Relaxed structures from a DFT study of S in place of N at the 180° domain wall on (11-20) in wurtzite AlN

They can include metastable forms and reference structures, such as a clean host or a free molecule. Learned potentials proposed many of the starting structures, and made any amorphous part.

The defect with the wall at one place (Al120N119S, charge +1), relaxed in r2SCAN+rVV10:
240
Lattice="9.9454 0 0 0 10.7515 0 -0.0003 2.6871 23.3518" pbc="T T T"
N 2.797 2.969 0.813
Al 4.71 2.98 0.818
N 7.768 2.969 0.812
Al 9.682 2.98 0.814
N 0.31 4.741 0.813
Al 2.224 4.73 0.818
N 5.282 4.742 0.814
Al 7.196 4.73 0.817
N 2.796 8.343 0.815
N 7.768 8.344 0.814
Al 4.711 8.355 0.819
Al 9.682 8.355 0.818
N 0.31 10.116 0.816
Al 2.225 10.104 0.82
N 5.282 10.117 0.815
Al 7.196 10.105 0.819
N 2.806 0.276 2.344
Al 4.695 0.273 2.336
N 7.778 0.276 2.344
Al 9.668 0.273 2.334
N 0.32 2.056 2.334
Al 2.21 2.059 2.333
N 5.292 2.058 2.342
Al 7.18 2.059 2.331
Al 4.695 5.65 2.335
N 2.806 5.651 2.343
N 7.778 5.652 2.342
Al 9.667 5.651 2.331
N 0.32 7.433 2.342
Al 2.209 7.435 2.335
N 5.292 7.433 2.345
Al 7.181 7.436 2.335
N 2.8 2.96 3.888
Al 4.696 2.96 3.885
N 7.771 2.96 3.885
Al 9.668 2.961 3.869
Al 2.21 4.75 3.886
N 0.313 4.75 3.885
N 5.285 4.75 3.892
Al 7.181 4.751 3.884
N 2.801 8.334 3.891
Al 4.697 8.335 3.889
N 7.773 8.335 3.89
Al 9.669 8.335 3.884
N 0.314 10.124 3.888
Al 2.211 10.124 3.885
N 5.287 10.125 3.891
Al 7.183 10.125 3.887
N 0.316 2.056 5.411
Al 2.212 2.06 5.428
N 5.281 2.061 5.439
Al 7.176 2.061 5.422
N 2.797 5.646 5.441
Al 4.694 5.646 5.435
N 7.769 5.649 5.437
Al 9.666 5.651 5.424
N 0.313 7.439 5.437
Al 2.211 7.438 5.434
N 5.285 7.437 5.443
Al 7.181 7.44 5.434
N 2.799 11.021 5.438
Al 4.696 11.02 5.434
N 7.771 11.025 5.441
Al 9.668 11.021 5.428
Al 9.662 2.957 6.923
N 2.788 2.956 6.992
Al 4.682 2.96 6.977
N 7.766 2.958 6.979
N 0.302 4.748 6.981
Al 2.203 4.747 6.979
N 5.278 4.748 6.994
Al 7.173 4.752 6.975
N 2.799 8.333 6.993
Al 4.696 8.334 6.984
N 7.772 8.336 6.99
Al 9.668 8.344 6.972
N 0.309 10.133 6.989
Al 2.205 10.123 6.974
N 5.287 10.126 6.991
Al 7.184 10.124 6.983
Al 7.142 2.047 8.5
N 0.301 2.062 8.485
Al 2.202 2.062 8.542
N 5.266 2.057 8.536
N 2.792 5.637 8.54
Al 4.68 5.649 8.538
N 7.77 5.656 8.53
Al 9.66 5.686 8.505
N 0.319 7.443 8.521
Al 2.209 7.425 8.534
N 5.289 7.429 8.539
Al 7.175 7.442 8.535
N 2.8 11.03 8.526
Al 4.687 11.02 8.53
Al 9.667 11.015 8.544
N 7.772 11.024 8.553
Al 9.562 3.117 9.817
N 7.692 2.991 10.031
N 0.292 4.792 10.047
N 0.356 10.066 10.047
Al 2.288 10.077 10.029
N 2.787 2.95 10.094
Al 4.695 2.985 10.06
Al 2.219 4.723 10.07
N 5.253 4.756 10.085
Al 7.152 4.773 10.051
N 2.802 8.307 10.072
Al 4.711 8.33 10.069
N 7.766 8.337 10.077
Al 9.68 8.321 10.054
N 5.252 10.107 10.069
Al 7.17 10.095 10.065
Al 2.905 2.028 11.733
N 4.861 2.058 11.712
Al 7.542 2.074 11.666
S 9.857 2.059 11.717
N 2.318 5.636 11.716
N 7.303 5.648 11.709
Al 0.407 5.665 11.72
Al 5.382 5.67 11.727
Al 2.897 7.406 11.719
N 4.814 7.431 11.722
Al 7.869 7.419 11.72
N 9.787 7.431 11.718
Al 0.536 10.732 11.741
N 2.406 10.966 11.711
Al 5.335 10.996 11.719
N 7.254 11.01 11.708
Al 7.878 10.123 13.242
N 2.39 2.968 13.298
Al 5.365 2.976 13.286
N 7.256 2.978 13.261
Al 2.939 4.774 13.258
N 4.812 4.765 13.26
Al 7.879 4.757 13.255
N 9.781 4.793 13.292
Al 0.426 8.283 13.283
N 2.317 8.316 13.258
Al 5.408 8.322 13.257
N 7.296 8.332 13.251
Al 2.946 10.09 13.282
N 4.819 10.107 13.275
N 9.779 10.069 13.288
Al 0.551 3.111 13.528
N 4.827 2.052 14.825
Al 7.881 2.068 14.809
N 2.323 5.643 14.814
N 7.3 5.647 14.809
Al 5.406 5.651 14.823
Al 2.92 7.433 14.823
N 4.814 7.437 14.811
Al 7.878 7.442 14.818
N 9.774 7.444 14.836
Al 0.433 11.016 14.828
N 2.329 11.014 14.806
Al 5.419 11.014 14.821
N 7.315 11.024 14.798
Al 2.947 2.042 14.853
N 9.789 2.067 14.867
Al 0.427 5.682 14.856
Al 0.428 2.957 16.43
N 2.325 2.955 16.373
Al 5.409 2.958 16.378
N 7.303 2.959 16.36
Al 2.917 4.748 16.372
N 4.813 4.746 16.36
N 9.787 4.747 16.373
Al 7.886 4.752 16.368
Al 0.428 8.343 16.381
N 2.325 8.334 16.361
Al 5.4 8.335 16.368
N 7.296 8.339 16.36
Al 2.917 10.122 16.372
N 4.814 10.126 16.361
Al 7.89 10.128 16.365
N 9.786 10.13 16.369
N 4.812 2.061 17.916
N 2.324 5.646 17.913
Al 5.399 5.646 17.918
N 7.296 5.648 17.91
Al 0.427 5.65 17.93
Al 2.913 7.437 17.92
N 4.809 7.437 17.91
Al 7.883 7.44 17.917
N 9.781 7.439 17.916
Al 0.427 11.02 17.929
N 2.325 11.022 17.912
Al 5.4 11.02 17.919
N 7.296 11.023 17.908
Al 2.917 12.811 17.931
Al 7.882 12.812 17.923
N 9.778 12.807 17.942
Al 0.425 2.96 19.484
N 2.322 2.959 19.468
Al 5.398 2.96 19.469
N 7.293 2.96 19.464
Al 2.912 4.75 19.467
N 4.808 4.75 19.461
N 9.78 4.75 19.466
Al 7.883 4.75 19.465
Al 0.425 8.335 19.469
N 2.322 8.334 19.462
Al 5.397 8.334 19.464
N 7.294 8.335 19.461
Al 2.912 10.123 19.467
N 4.808 10.125 19.462
Al 7.883 10.124 19.464
N 9.78 10.123 19.466
Al 5.399 5.65 21.017
Al 0.426 5.65 21.02
N 2.316 5.651 21.009
N 7.288 5.652 21.007
Al 2.913 7.435 21.017
N 4.802 7.433 21.008
Al 7.885 7.435 21.016
N 9.774 7.433 21.011
Al 0.426 11.024 21.021
N 2.316 11.026 21.009
Al 5.399 11.024 21.017
N 7.288 11.026 21.008
Al 2.914 12.81 21.022
N 4.802 12.808 21.011
Al 7.884 12.81 21.019
N 9.773 12.807 21.019
Al 0.411 2.979 22.539
N 2.326 2.967 22.541
Al 5.383 2.979 22.535
N 7.297 2.967 22.539
Al 2.898 4.729 22.534
N 4.812 4.741 22.537
Al 7.869 4.729 22.532
N 9.783 4.74 22.537
N 2.326 8.343 22.538
N 7.297 8.343 22.537
Al 0.411 8.355 22.534
Al 5.383 8.355 22.533
Al 2.898 10.104 22.535
N 4.812 10.117 22.538
Al 7.87 10.105 22.533
N 9.784 10.115 22.539

The defect with the wall at one place (Al120N119S, charge +1), relaxed in r2SCAN+rVV10:
240
Lattice="9.9454 0 0 0 10.7515 0 -0.0003 2.6871 23.3518" pbc="T T T"
N 2.803 2.969 0.817
Al 4.717 2.98 0.82
N 7.774 2.969 0.815
Al 9.689 2.98 0.816
N 0.316 4.741 0.816
Al 2.231 4.73 0.821
N 5.288 4.742 0.817
Al 7.202 4.73 0.82
N 2.803 8.344 0.818
N 7.774 8.344 0.818
Al 4.717 8.355 0.822
Al 9.689 8.355 0.821
N 0.317 10.116 0.819
Al 2.231 10.105 0.824
N 5.288 10.117 0.818
Al 7.202 10.105 0.822
N 2.812 0.276 2.349
Al 4.701 0.274 2.339
N 7.784 0.276 2.347
Al 9.674 0.273 2.336
N 0.327 2.057 2.337
Al 2.216 2.06 2.336
N 5.298 2.058 2.345
Al 7.186 2.059 2.333
N 2.812 5.652 2.347
Al 4.701 5.65 2.338
N 7.784 5.652 2.345
Al 9.674 5.651 2.334
N 0.326 7.433 2.345
Al 2.216 7.436 2.339
N 5.298 7.434 2.348
Al 7.187 7.435 2.338
N 2.807 2.961 3.892
Al 4.702 2.961 3.886
N 7.778 2.96 3.887
Al 9.675 2.961 3.872
N 0.32 4.75 3.888
Al 2.217 4.751 3.89
N 5.292 4.751 3.894
Al 7.188 4.75 3.888
N 2.807 8.335 3.895
Al 4.703 8.335 3.891
N 7.779 8.334 3.894
Al 9.675 8.335 3.886
N 0.32 10.124 3.89
Al 2.217 10.125 3.892
N 5.292 10.125 3.894
Al 7.188 10.124 3.889
N 0.322 2.056 5.413
Al 2.218 2.062 5.432
N 5.288 2.061 5.44
Al 7.183 2.06 5.424
N 2.804 5.649 5.445
Al 4.701 5.647 5.436
N 7.777 5.647 5.442
Al 9.673 5.651 5.425
N 0.319 7.439 5.439
Al 2.217 7.44 5.438
N 5.291 7.437 5.445
Al 7.187 7.438 5.436
N 2.804 11.023 5.447
Al 4.7 11.021 5.436
N 7.776 11.023 5.443
Al 9.673 11.021 5.427
Al 9.672 2.957 6.925
N 2.797 2.96 6.995
Al 4.691 2.959 6.977
N 7.776 2.955 6.982
N 0.313 4.747 6.981
N 5.287 4.747 6.995
Al 7.183 4.748 6.982
Al 2.215 4.752 6.987
N 2.804 8.339 6.995
Al 4.7 8.335 6.987
N 7.775 8.334 6.994
Al 9.672 8.343 6.974
N 0.314 10.131 6.987
Al 2.211 10.128 6.99
N 5.286 10.126 6.995
Al 7.183 10.122 6.983
Al 7.153 2.042 8.502
N 0.311 2.067 8.489
Al 2.219 2.068 8.546
N 5.274 2.052 8.53
N 2.8 5.647 8.546
N 7.777 5.644 8.541
Al 4.694 5.651 8.532
Al 9.673 5.683 8.499
N 0.326 7.444 8.519
Al 2.222 7.442 8.537
N 5.286 7.438 8.544
Al 7.18 7.433 8.533
Al 4.682 11.014 8.535
N 7.771 11.014 8.55
Al 9.667 11.016 8.528
N 2.785 11.024 8.558
Al 9.549 3.111 9.827
N 2.844 2.978 10.095
Al 4.735 2.976 10.07
N 7.71 2.968 10.057
N 0.319 4.793 10.063
Al 2.222 4.757 10.1
N 5.288 4.765 10.095
Al 7.161 4.775 10.097
N 2.804 8.332 10.104
Al 4.692 8.322 10.099
N 7.783 8.316 10.097
Al 9.674 8.283 10.072
N 0.321 10.069 10.068
Al 2.223 10.123 10.114
N 5.282 10.107 10.081
Al 7.155 10.09 10.073
Al 7.195 2.028 11.623
S 0.243 2.059 11.639
N 5.24 2.058 11.644
N 2.797 5.648 11.646
N 7.782 5.637 11.639
Al 4.718 5.67 11.628
Al 9.693 5.665 11.635
N 0.313 7.431 11.637
Al 2.231 7.419 11.635
N 5.286 7.431 11.634
Al 7.203 7.406 11.636
Al 9.564 10.732 11.614
N 2.846 11.01 11.647
Al 4.765 10.996 11.636
N 7.694 10.966 11.645
Al 2.558 2.074 11.689
N 7.313 2.949 13.261
N 2.408 2.99 13.324
Al 5.405 2.985 13.295
Al 7.881 4.723 13.285
Al 2.948 4.772 13.304
N 4.848 4.756 13.27
N 9.808 4.791 13.308
Al 0.42 8.32 13.302
N 2.334 8.337 13.278
Al 5.389 8.33 13.287
N 7.298 8.307 13.284
Al 2.93 10.095 13.29
N 4.849 10.106 13.287
Al 7.812 10.077 13.326
N 9.744 10.065 13.308
Al 0.539 3.117 13.538
N 4.834 2.056 14.819
Al 7.898 2.062 14.814
Al 5.42 5.649 14.818
N 7.308 5.637 14.815
N 2.33 5.656 14.825
Al 2.925 7.442 14.821
N 4.811 7.429 14.816
Al 7.891 7.425 14.821
N 9.781 7.443 14.835
Al 0.433 11.015 14.812
N 2.328 11.024 14.803
Al 5.413 11.02 14.825
N 7.3 11.03 14.83
Al 2.958 2.047 14.856
N 9.799 2.062 14.871
Al 0.44 5.686 14.851
Al 0.438 2.957 16.433
N 2.335 2.958 16.377
Al 5.418 2.96 16.379
N 7.312 2.956 16.364
N 4.822 4.747 16.361
Al 7.897 4.746 16.376
N 9.798 4.748 16.374
Al 2.927 4.752 16.381
Al 0.432 8.343 16.383
N 2.329 8.336 16.365
Al 5.405 8.334 16.371
N 7.302 8.333 16.363
Al 2.916 10.124 16.373
N 4.813 10.125 16.364
Al 7.895 10.123 16.381
N 9.791 10.132 16.367
N 2.331 5.648 17.918
Al 5.406 5.646 17.92
N 7.304 5.646 17.913
Al 0.434 5.65 17.931
Al 2.919 7.439 17.922
N 4.815 7.436 17.913
Al 7.889 7.438 17.921
N 9.787 7.438 17.918
Al 0.432 11.02 17.928
N 2.33 11.024 17.914
Al 5.404 11.019 17.922
N 7.301 11.021 17.918
Al 2.924 12.812 17.934
N 4.819 12.812 17.916
Al 7.888 12.811 17.928
N 9.784 12.807 17.945
Al 0.432 2.96 19.486
N 2.329 2.96 19.471
Al 5.405 2.96 19.471
N 7.3 2.959 19.468
N 4.815 4.75 19.463
Al 7.89 4.749 19.469
N 9.787 4.75 19.469
Al 2.919 4.75 19.471
Al 0.431 8.335 19.471
N 2.327 8.334 19.465
Al 5.403 8.334 19.467
N 7.3 8.333 19.465
Al 2.917 10.124 19.469
N 4.813 10.125 19.465
Al 7.889 10.123 19.471
N 9.786 10.123 19.468
Al 5.405 5.649 21.019
Al 0.433 5.65 21.022
N 2.322 5.652 21.013
N 7.294 5.651 21.011
Al 2.919 7.435 21.02
N 4.808 7.433 21.011
Al 7.891 7.434 21.02
N 9.78 7.433 21.013
Al 0.432 11.024 21.023
N 2.322 11.027 21.012
Al 5.405 11.024 21.02
N 7.294 11.026 21.013
Al 2.92 12.81 21.025
N 4.809 12.808 21.013
Al 7.891 12.81 21.023
N 9.78 12.807 21.022
Al 0.418 2.979 22.542
N 2.332 2.968 22.544
Al 5.39 2.979 22.538
N 7.303 2.967 22.542
Al 2.904 4.729 22.537
N 4.818 4.741 22.54
Al 7.875 4.729 22.535
N 9.79 4.74 22.539
N 2.332 8.343 22.541
N 7.304 8.343 22.54
Al 0.418 8.355 22.537
Al 5.389 8.355 22.536
Al 2.904 10.105 22.538
N 4.818 10.117 22.541
Al 7.876 10.104 22.538
N 9.79 10.115 22.542

The defect with the wall at one place (Al120N119S, charge +1), relaxed in r2SCAN+rVV10:
240
Lattice="9.9454 0 0 0 10.7515 0 -0.0003 2.6871 23.3518" pbc="T T T"
N 2.804 2.97 0.816
Al 4.718 2.98 0.82
N 7.776 2.97 0.816
Al 9.69 2.981 0.817
N 0.318 4.742 0.816
Al 2.232 4.731 0.82
N 5.29 4.742 0.818
Al 7.204 4.731 0.821
N 2.804 8.345 0.817
N 7.776 8.345 0.818
Al 4.718 8.355 0.822
Al 9.691 8.356 0.821
N 0.318 10.117 0.819
Al 2.232 10.106 0.823
N 5.29 10.117 0.82
Al 7.204 10.106 0.823
N 2.815 0.277 2.348
Al 4.704 0.274 2.34
N 7.788 0.276 2.348
Al 9.677 0.274 2.337
N 0.33 2.057 2.338
Al 2.219 2.061 2.335
N 5.301 2.058 2.345
Al 7.19 2.06 2.335
N 2.815 5.653 2.345
Al 4.704 5.651 2.338
N 7.788 5.653 2.346
Al 9.677 5.651 2.334
N 0.329 7.434 2.345
Al 2.218 7.436 2.338
N 5.301 7.434 2.348
Al 7.19 7.436 2.339
N 2.812 2.961 3.89
Al 4.707 2.961 3.887
N 7.783 2.961 3.89
Al 9.68 2.961 3.874
N 0.325 4.751 3.889
Al 2.222 4.751 3.889
N 5.297 4.751 3.894
Al 7.193 4.751 3.889
N 2.811 8.335 3.894
Al 4.707 8.335 3.892
N 7.783 8.335 3.894
Al 9.68 8.336 3.887
N 0.325 10.125 3.892
Al 2.222 10.125 3.892
N 5.297 10.126 3.895
Al 7.193 10.125 3.891
N 0.328 2.057 5.418
Al 2.224 2.061 5.429
N 5.296 2.061 5.439
Al 7.191 2.061 5.429
N 2.81 5.649 5.443
Al 4.707 5.647 5.437
N 7.783 5.648 5.443
Al 9.679 5.651 5.426
N 0.324 7.44 5.44
Al 2.222 7.44 5.437
N 5.296 7.438 5.446
Al 7.193 7.439 5.437
N 2.81 11.023 5.447
Al 4.707 11.022 5.437
N 7.782 11.024 5.445
Al 9.68 11.021 5.431
Al 9.681 2.959 6.934
N 2.807 2.959 6.988
Al 4.702 2.959 6.976
N 7.785 2.958 6.989
N 0.321 4.749 6.983
N 5.295 4.748 6.996
Al 2.222 4.751 6.983
Al 7.191 4.75 6.983
N 2.81 8.338 6.995
Al 4.706 8.335 6.987
N 7.781 8.335 6.995
Al 9.678 8.343 6.976
N 0.322 10.131 6.992
Al 2.219 10.127 6.989
N 5.294 10.127 6.996
Al 7.191 10.124 6.985
Al 7.173 2.046 8.513
N 0.322 2.067 8.498
Al 2.231 2.067 8.535
N 5.294 2.052 8.528
N 2.807 5.647 8.541
N 7.784 5.647 8.541
Al 4.701 5.651 8.534
Al 9.681 5.678 8.504
N 0.33 7.444 8.523
Al 2.226 7.44 8.537
N 5.293 7.438 8.544
Al 7.187 7.438 8.535
Al 4.696 11.015 8.538
Al 9.678 11.016 8.537
N 2.796 11.022 8.556
N 7.783 11.018 8.55
Al 9.571 3.095 9.859
N 2.871 2.975 10.069
Al 4.762 2.98 10.059
N 7.727 2.967 10.082
N 0.321 4.791 10.068
Al 2.23 4.754 10.088
N 5.293 4.774 10.101
Al 7.172 4.781 10.093
N 2.805 8.322 10.103
Al 4.701 8.32 10.094
N 7.783 8.319 10.101
Al 9.679 8.289 10.074
N 0.32 10.081 10.085
Al 2.229 10.114 10.102
N 5.293 10.111 10.086
Al 7.173 10.102 10.072
S 0.37 2.06 11.671
Al 2.617 2.063 11.66
N 5.269 2.056 11.658
Al 7.186 2.056 11.666
N 2.8 5.641 11.655
N 7.787 5.642 11.655
Al 9.675 5.649 11.655
Al 4.691 5.654 11.66
N 0.323 7.428 11.653
Al 2.216 7.431 11.66
N 5.296 7.435 11.655
Al 7.188 7.432 11.661
Al 9.569 10.739 11.665
N 2.873 10.983 11.659
Al 4.758 10.972 11.662
N 7.73 10.988 11.662
N 2.877 2.993 13.222
Al 4.785 2.997 13.237
N 7.711 2.973 13.234
Al 2.247 4.737 13.203
N 0.318 4.796 13.222
N 5.284 4.772 13.195
Al 7.175 4.763 13.191
N 2.796 8.328 13.195
Al 4.709 8.335 13.193
N 7.782 8.319 13.196
Al 9.7 8.298 13.217
N 0.317 10.065 13.218
Al 2.241 10.097 13.195
N 5.285 10.097 13.211
Al 7.18 10.068 13.217
Al 9.573 3.137 13.436
Al 2.931 2.044 14.849
N 4.851 2.045 14.847
N 7.303 5.649 14.836
N 2.345 5.655 14.838
Al 2.908 7.421 14.845
N 4.82 7.433 14.833
Al 0.408 11.043 14.843
N 2.325 11.041 14.819
N 7.298 11.001 14.836
Al 7.813 2.012 14.884
N 9.741 2.051 14.896
Al 0.442 5.691 14.876
Al 5.385 5.672 14.851
Al 7.871 7.411 14.852
N 9.786 7.427 14.856
Al 5.384 11.022 14.851
Al 0.433 2.957 16.405
N 2.323 2.958 16.363
Al 5.401 2.962 16.388
N 7.284 2.963 16.389
Al 2.92 4.747 16.371
N 4.807 4.744 16.366
Al 7.886 4.746 16.372
N 9.781 4.741 16.367
Al 0.43 8.343 16.375
N 2.319 8.341 16.362
Al 5.399 8.335 16.368
N 7.29 8.334 16.368
Al 2.908 10.126 16.362
N 4.797 10.119 16.369
Al 7.891 10.113 16.375
N 9.78 10.126 16.366
Al 0.426 5.648 17.928
N 2.322 5.646 17.912
Al 5.399 5.647 17.924
N 7.297 5.646 17.915
Al 2.912 7.439 17.92
N 4.809 7.436 17.913
Al 7.885 7.436 17.925
N 9.782 7.438 17.916
Al 0.425 11.022 17.927
N 2.321 11.022 17.911
Al 5.396 11.02 17.924
N 7.295 11.02 17.914
Al 2.912 12.811 17.927
N 4.806 12.81 17.923
Al 7.885 12.81 17.938
N 9.781 12.811 17.936
Al 0.427 2.96 19.48
N 2.323 2.96 19.467
Al 5.398 2.958 19.473
N 7.294 2.959 19.473
N 4.81 4.749 19.465
Al 7.884 4.749 19.47
N 9.782 4.749 19.467
Al 2.913 4.75 19.467
Al 0.426 8.334 19.469
N 2.323 8.335 19.463
Al 5.398 8.334 19.466
N 7.295 8.334 19.465
Al 2.912 10.125 19.465
N 4.809 10.124 19.465
Al 7.884 10.124 19.469
N 9.781 10.124 19.467
Al 5.402 5.649 21.02
Al 0.43 5.65 21.02
N 2.32 5.652 21.011
N 7.292 5.652 21.012
Al 2.916 7.436 21.018
N 4.806 7.433 21.011
Al 7.889 7.435 21.02
N 9.778 7.433 21.012
Al 0.43 11.024 21.021
N 2.319 11.027 21.01
Al 5.402 11.024 21.02
N 7.292 11.027 21.013
Al 2.916 12.811 21.022
N 4.805 12.808 21.016
Al 7.889 12.81 21.026
N 9.778 12.808 21.019
Al 0.417 2.979 22.541
N 2.331 2.969 22.542
Al 5.389 2.979 22.539
N 7.303 2.968 22.544
Al 2.904 4.731 22.536
N 4.818 4.741 22.54
Al 7.875 4.73 22.536
N 9.789 4.74 22.539
N 2.332 8.344 22.539
N 7.303 8.344 22.541
Al 0.417 8.355 22.536
Al 5.389 8.354 22.536
Al 2.903 10.106 22.536
N 4.817 10.116 22.541
Al 7.875 10.105 22.538
N 9.79 10.116 22.541

The defect with the wall at one place (Al120N119S, charge +1), relaxed in r2SCAN+rVV10:
240
Lattice="9.9454 0 0 0 10.7515 0 -0.0003 2.6871 23.3518" pbc="T T T"
N 2.806 2.97 0.816
Al 4.719 2.981 0.82
N 7.777 2.969 0.815
Al 9.691 2.981 0.816
N 0.319 4.742 0.815
Al 2.233 4.731 0.82
N 5.291 4.743 0.817
Al 7.205 4.731 0.82
N 2.805 8.344 0.818
N 7.777 8.344 0.817
Al 4.719 8.356 0.822
Al 9.691 8.356 0.821
N 0.319 10.117 0.818
Al 2.233 10.106 0.823
N 5.291 10.118 0.819
Al 7.205 10.106 0.822
N 2.815 0.276 2.348
Al 4.705 0.274 2.339
N 7.788 0.276 2.347
Al 9.678 0.274 2.337
N 0.33 2.057 2.337
Al 2.219 2.06 2.335
N 5.302 2.058 2.344
Al 7.19 2.06 2.335
N 2.816 5.652 2.346
Al 4.705 5.651 2.338
N 7.788 5.652 2.346
Al 9.677 5.651 2.334
N 0.329 7.434 2.345
Al 2.219 7.436 2.339
N 5.301 7.434 2.347
Al 7.191 7.436 2.338
N 2.811 2.96 3.89
Al 4.707 2.961 3.887
N 7.783 2.96 3.89
Al 9.679 2.961 3.874
N 0.324 4.751 3.889
Al 2.221 4.751 3.889
N 5.296 4.751 3.894
Al 7.193 4.751 3.889
N 2.811 8.335 3.895
Al 4.707 8.335 3.892
N 7.783 8.335 3.894
Al 9.679 8.335 3.887
N 0.324 10.124 3.891
Al 2.221 10.125 3.892
N 5.296 10.126 3.895
Al 7.193 10.125 3.89
N 0.326 2.057 5.417
Al 2.223 2.061 5.429
N 5.294 2.061 5.44
Al 7.189 2.061 5.428
N 2.809 5.648 5.444
Al 4.706 5.647 5.438
N 7.781 5.647 5.444
Al 9.678 5.651 5.427
N 0.323 7.439 5.441
Al 2.221 7.44 5.438
N 5.295 7.437 5.446
Al 7.191 7.438 5.437
N 2.809 11.022 5.447
Al 4.706 11.021 5.437
N 7.781 11.023 5.445
Al 9.678 11.02 5.431
Al 9.678 2.958 6.933
N 2.804 2.958 6.99
Al 4.699 2.958 6.977
N 7.782 2.957 6.988
N 0.319 4.748 6.984
N 5.292 4.747 6.997
Al 7.188 4.75 6.985
Al 2.219 4.75 6.984
N 2.808 8.337 6.996
Al 4.704 8.335 6.988
N 7.779 8.335 6.996
Al 9.676 8.342 6.977
N 0.32 10.13 6.992
Al 2.216 10.126 6.989
N 5.292 10.126 6.996
Al 7.189 10.123 6.985
Al 7.169 2.045 8.512
N 0.318 2.066 8.496
Al 2.227 2.065 8.537
N 5.29 2.051 8.528
N 2.803 5.645 8.544
N 7.781 5.646 8.543
Al 4.698 5.651 8.535
Al 9.677 5.678 8.505
N 0.327 7.443 8.525
Al 2.223 7.438 8.537
N 5.29 7.437 8.546
Al 7.184 7.437 8.536
Al 4.692 11.014 8.538
Al 9.675 11.014 8.537
N 2.793 11.02 8.557
N 7.78 11.017 8.55
Al 9.567 3.093 9.857
N 2.866 2.974 10.071
Al 4.757 2.979 10.061
N 7.722 2.968 10.08
N 0.316 4.79 10.07
Al 2.226 4.752 10.093
N 5.289 4.773 10.102
Al 7.169 4.782 10.098
N 2.801 8.32 10.105
Al 4.697 8.318 10.098
N 7.78 8.319 10.101
Al 9.677 8.285 10.078
N 0.317 10.077 10.085
Al 2.226 10.112 10.104
N 5.29 10.109 10.086
Al 7.17 10.102 10.074
S 0.36 2.069 11.668
Al 2.616 2.059 11.661
N 5.256 2.061 11.662
Al 7.182 2.058 11.66
N 2.791 5.632 11.662
N 7.778 5.638 11.662
Al 9.673 5.64 11.66
Al 4.691 5.65 11.659
N 0.314 7.429 11.661
Al 2.214 7.43 11.659
N 5.288 7.438 11.661
Al 7.186 7.434 11.658
Al 9.568 10.74 11.659
N 2.867 10.976 11.661
Al 4.757 10.969 11.659
N 7.722 10.985 11.661
N 7.726 2.97 13.244
Al 2.223 4.75 13.234
N 5.295 4.769 13.217
Al 7.167 4.779 13.228
N 2.807 8.324 13.214
Al 4.695 8.321 13.225
N 7.785 8.322 13.216
Al 9.675 8.289 13.244
N 0.324 10.073 13.232
Al 2.224 10.11 13.22
N 5.295 10.106 13.233
N 2.87 2.978 13.253
Al 4.753 2.982 13.266
N 0.321 4.786 13.252
Al 7.168 10.097 13.251
Al 9.562 3.099 13.485
N 2.785 11.027 14.746
N 7.781 11.021 14.747
Al 2.24 2.047 14.762
N 5.282 2.04 14.772
Al 7.175 2.016 14.779
N 0.314 2.053 14.808
N 2.801 5.655 14.757
Al 4.711 5.673 14.757
N 7.778 5.654 14.758
Al 9.691 5.7 14.789
N 0.323 7.438 14.774
Al 2.236 7.419 14.758
N 5.285 7.431 14.753
Al 7.195 7.416 14.757
Al 4.701 11.033 14.753
Al 9.694 11.031 14.756
Al 0.438 2.98 16.443
N 2.345 2.968 16.393
Al 5.387 2.979 16.409
N 7.305 2.961 16.388
Al 2.91 4.733 16.399
N 4.824 4.743 16.382
Al 7.871 4.726 16.401
N 9.79 4.736 16.39
N 2.338 8.344 16.386
N 7.303 8.342 16.381
Al 0.426 8.362 16.407
Al 5.386 8.357 16.395
Al 2.899 10.107 16.397
N 4.813 10.12 16.382
Al 7.881 10.102 16.398
N 9.795 10.121 16.387
Al 0.433 5.652 17.922
N 2.322 5.652 17.915
Al 5.406 5.651 17.917
N 7.295 5.651 17.916
Al 2.92 7.437 17.918
N 4.809 7.434 17.914
Al 7.89 7.437 17.915
N 9.78 7.434 17.916
Al 0.432 11.025 17.923
N 2.321 11.029 17.916
Al 5.404 11.023 17.915
N 7.295 11.025 17.912
Al 2.923 12.81 17.926
N 4.81 12.808 17.922
Al 7.891 12.81 17.923
N 9.78 12.808 17.936
Al 0.43 2.961 19.482
N 2.327 2.96 19.467
Al 5.403 2.961 19.473
N 7.299 2.959 19.466
Al 7.889 4.75 19.47
Al 2.917 4.75 19.469
N 4.813 4.751 19.462
N 9.786 4.751 19.465
Al 0.429 8.336 19.47
N 2.326 8.335 19.463
Al 5.402 8.336 19.467
N 7.299 8.334 19.461
Al 2.916 10.125 19.468
N 4.813 10.126 19.462
Al 7.888 10.124 19.468
N 9.785 10.125 19.465
Al 0.433 5.651 21.02
N 2.322 5.653 21.011
Al 5.405 5.65 21.018
N 7.294 5.652 21.011
Al 2.919 7.437 21.018
N 4.808 7.434 21.01
Al 7.891 7.436 21.018
N 9.781 7.434 21.012
Al 0.432 11.024 21.02
N 2.322 11.028 21.011
Al 5.405 11.025 21.018
N 7.294 11.027 21.01
Al 2.919 12.812 21.022
N 4.809 12.809 21.014
Al 7.891 12.811 21.021
N 9.78 12.808 21.018
Al 0.419 2.98 22.54
N 2.333 2.969 22.543
Al 5.391 2.979 22.538
N 7.305 2.968 22.542
Al 2.906 4.731 22.536
N 4.82 4.742 22.539
Al 7.877 4.73 22.535
N 9.791 4.741 22.538
N 2.333 8.345 22.54
N 7.305 8.344 22.539
Al 0.419 8.355 22.536
Al 5.391 8.355 22.536
Al 2.905 10.106 22.537
N 4.82 10.117 22.54
Al 7.877 10.106 22.536
N 9.792 10.117 22.541
